Relaxed structures: P42/nmc ZrO2(001) on Fd-3m Ca2Ta2O7(100)

4 cells of ZrO2(001) on 1 of Ca2Ta2O7(100), with [010] along [011]; the film is strained by +2.4% and +2.4% in the plane and −0.7% along its normal. The learned potential PET-MAD placed the film on the substrate, for up to three pairs of terminations. DFT then relaxed up to 6 Å on each side of the interface, with the rest of the substrate held and the rest of the film rigid, and the same atoms of each slab alone.

The interface (14 Ca, 105 O, 14 Ta and 28 Zr atoms), relaxed in r2SCAN+rVV10:
161
Lattice="7.3624 0 0 0 7.3624 0 0 0 51.84" pbc="T T F"
O 6.198 1.762 6.759
Ca 4.042 1.666 8.08
Ta 7.317 1.799 8.171
O 0.443 3.461 8.645
O 1.456 0.627 8.705
O 3.702 3.273 9.312
O 6.111 5.891 9.258
O 5.98 1.492 9.43
O 3.764 0.005 9.803
Ca 5.628 3.789 10.345
Ta 5.646 7.126 10.444
Ta 1.981 0.118 10.533
Ca 1.924 3.752 10.5
O 0.133 7.338 11.18
O 2.337 5.907 11.588
O 2.256 1.55 11.659
O 0.037 3.694 11.785
O 5.164 5.869 11.831
O 5.15 1.343 11.884
O 3.668 3.697 12.402
Ca 7.352 1.842 13.044
Ta 3.79 1.857 13.044
Ta 3.693 5.524 13.096
Ca 7.355 5.497 13.095
O 3.681 0 13.775
O 0 0 14.37
O 2.261 2.261 14.37
O 5.101 2.261 14.37
O 2.261 5.101 14.37
O 5.101 5.101 14.37
O 0 3.681 14.964
Ca 1.841 0 15.671
Ca 5.522 0 15.671
Ta 1.841 3.681 15.671
Ta 5.522 3.681 15.671
O 3.681 3.681 16.378
O 3.681 0 16.973
O 1.42 2.261 16.973
O 5.943 2.261 16.973
O 1.42 5.101 16.973
O 5.943 5.101 16.973
O 0 0 17.567
Ta 0 1.841 18.274
Ca 3.681 1.841 18.274
Ta 0 5.522 18.274
Ca 3.681 5.522 18.274
O 0 3.681 18.981
O 1.42 1.42 19.576
O 5.943 1.42 19.576
O 3.681 3.681 19.576
O 1.42 5.943 19.576
O 5.943 5.943 19.576
O 3.681 0 20.17
Ca 1.824 3.718 20.843
Ca 5.525 3.744 20.857
Ta 1.842 7.252 20.909
Ta 5.526 7.35 20.854
O 7.355 0.028 21.518
O 7.361 3.733 22.105
O 2.158 1.517 22.192
O 2.298 5.967 22.191
O 5.138 5.953 22.157
O 5.147 1.448 22.265
O 3.739 3.68 22.845
Ta 3.582 1.804 23.319
Ca 7.3 1.839 23.311
Ca 7.347 5.491 23.55
Ta 3.961 5.505 23.669
O 3.704 0.052 24.128
O 0.368 0.087 24.463
O 5.315 5.114 24.749
O 2.458 5.145 24.98
O 2.971 2.329 25.098
O 0.311 3.371 25.163
Ca 1.892 0.024 25.83
Ta 1.864 3.637 25.995
O 1.554 2.142 27.416
O 1.391 4.981 27.443
O 3.671 3.673 27.543
O 3.47 7.311 27.697
O 7.269 7.324 27.673
Zr 3.495 5.425 28.53
Zr 3.458 1.826 28.556
Zr 0.075 1.607 28.723
Zr 0.069 5.694 28.771
O 5.488 2.089 29.22
O 5.438 5.406 29.383
O 1.883 5.746 29.787
O 1.815 1.688 29.855
O 0.051 3.706 30.049
O 3.533 3.659 30.19
O 3.761 0.146 30.256
O 7.276 7.359 30.253
Zr 5.484 3.602 30.941
Zr 1.969 7.322 31.236
Zr 1.774 3.587 31.326
Zr 5.468 7.25 31.28
O 5.407 1.832 32.068
O 5.365 5.369 32.118
O 1.708 1.737 32.327
O 1.717 5.489 32.28
O 7.298 3.606 32.741
O 3.453 3.595 32.823
O 3.622 7.281 32.783
O 7.088 7.279 32.846
Zr 3.596 1.759 33.795
Zr 7.277 1.759 33.795
Zr 3.596 5.441 33.795
Zr 7.277 5.441 33.795
O 1.755 1.76 34.808
O 5.436 1.76 34.808
O 1.755 5.441 34.808
O 5.436 5.441 34.808
O 3.597 3.6 35.363
O 7.279 3.6 35.363
O 3.597 7.281 35.363
O 7.279 7.281 35.363
Zr 1.756 3.598 36.378
Zr 5.437 3.598 36.378
Zr 1.756 7.279 36.378
Zr 5.437 7.279 36.378
O 1.754 1.758 37.392
O 5.435 1.758 37.392
O 1.754 5.439 37.392
O 5.435 5.439 37.392
O 3.592 3.598 37.944
O 7.273 3.598 37.944
O 3.592 7.279 37.944
O 7.273 7.279 37.944
Zr 3.596 1.759 38.958
Zr 7.277 1.759 38.958
Zr 3.596 5.441 38.958
Zr 7.277 5.441 38.958
O 1.755 1.763 39.932
O 5.436 1.763 39.932
O 1.755 5.444 39.932
O 5.436 5.444 39.932
O 3.596 3.598 40.584
O 7.277 3.598 40.584
O 3.596 7.279 40.584
O 7.277 7.279 40.584
Zr 1.752 3.589 41.556
Zr 5.433 3.589 41.556
Zr 1.752 7.271 41.556
Zr 5.433 7.271 41.556
O 1.77 1.751 42.49
O 5.451 1.751 42.49
O 1.77 5.432 42.49
O 5.451 5.432 42.49
O 3.624 3.59 43.278
O 7.305 3.59 43.278
O 3.624 7.271 43.278
O 7.305 7.271 43.278
Zr 3.627 1.75 44.169
Zr 7.309 1.75 44.169
Zr 3.627 5.431 44.169
Zr 7.309 5.431 44.169
O 1.785 1.753 45.078
O 5.466 1.753 45.078
O 1.785 5.434 45.078
O 5.466 5.434 45.078

The strained slab of P42/nmc ZrO2(001) alone (56 O and 28 Zr atoms), relaxed in r2SCAN+rVV10:
84
Lattice="7.3624 0 0 0 7.3624 0 0 0 30.72" pbc="T T F"
O 3.526 0.029 6.665
O 7.209 0.608 6.655
O 3.526 3.71 6.663
O 7.209 4.29 6.655
Zr 7.209 2.506 7.53
Zr 7.209 6.187 7.531
Zr 3.526 1.798 7.566
Zr 3.527 5.479 7.565
O 1.693 2.195 8.412
O 5.362 2.196 8.41
O 1.694 5.876 8.412
O 5.361 5.877 8.411
O 7.211 0.075 9.302
O 3.53 0.352 9.299
O 7.211 3.757 9.302
O 3.53 4.032 9.298
Zr 1.697 3.576 10.212
Zr 5.348 3.58 10.207
Zr 1.698 7.258 10.212
Zr 5.347 7.261 10.207
O 1.708 1.763 11.17
O 5.394 1.764 11.169
O 1.709 5.444 11.17
O 5.393 5.444 11.169
O 3.589 3.569 11.802
O 7.28 3.585 11.818
O 3.59 7.25 11.802
O 7.279 7.266 11.818
Zr 3.666 1.737 12.793
Zr 7.347 1.737 12.793
Zr 3.666 5.418 12.793
Zr 7.347 5.418 12.793
O 1.825 1.738 13.806
O 5.506 1.738 13.806
O 1.825 5.419 13.806
O 5.506 5.419 13.806
O 3.668 3.578 14.361
O 7.349 3.578 14.361
O 3.668 7.259 14.361
O 7.349 7.259 14.361
Zr 1.826 3.576 15.375
Zr 5.507 3.576 15.375
Zr 1.826 7.257 15.375
Zr 5.507 7.257 15.375
O 1.824 1.736 16.389
O 5.505 1.736 16.389
O 1.824 5.417 16.389
O 5.505 5.417 16.389
O 3.662 3.576 16.942
O 7.343 3.576 16.942
O 3.662 7.257 16.942
O 7.343 7.257 16.942
Zr 3.666 1.737 17.956
Zr 7.347 1.737 17.956
Zr 3.666 5.418 17.956
Zr 7.347 5.418 17.956
O 1.825 1.741 18.93
O 5.506 1.741 18.93
O 1.825 5.422 18.93
O 5.506 5.422 18.93
O 3.666 3.576 19.582
O 7.347 3.576 19.582
O 3.666 7.257 19.582
O 7.347 7.257 19.582
Zr 1.822 3.567 20.554
Zr 5.503 3.567 20.554
Zr 1.822 7.248 20.554
Zr 5.503 7.248 20.554
O 1.84 1.729 21.488
O 5.521 1.729 21.488
O 1.84 5.41 21.488
O 5.521 5.41 21.488
O 0.013 3.568 22.276
O 3.694 3.568 22.276
O 0.013 7.249 22.276
O 3.694 7.249 22.276
Zr 0.016 1.728 23.166
Zr 3.698 1.728 23.166
Zr 0.016 5.409 23.166
Zr 3.698 5.409 23.166
O 1.855 1.731 24.076
O 5.536 1.731 24.076
O 1.855 5.412 24.076
O 5.536 5.412 24.076
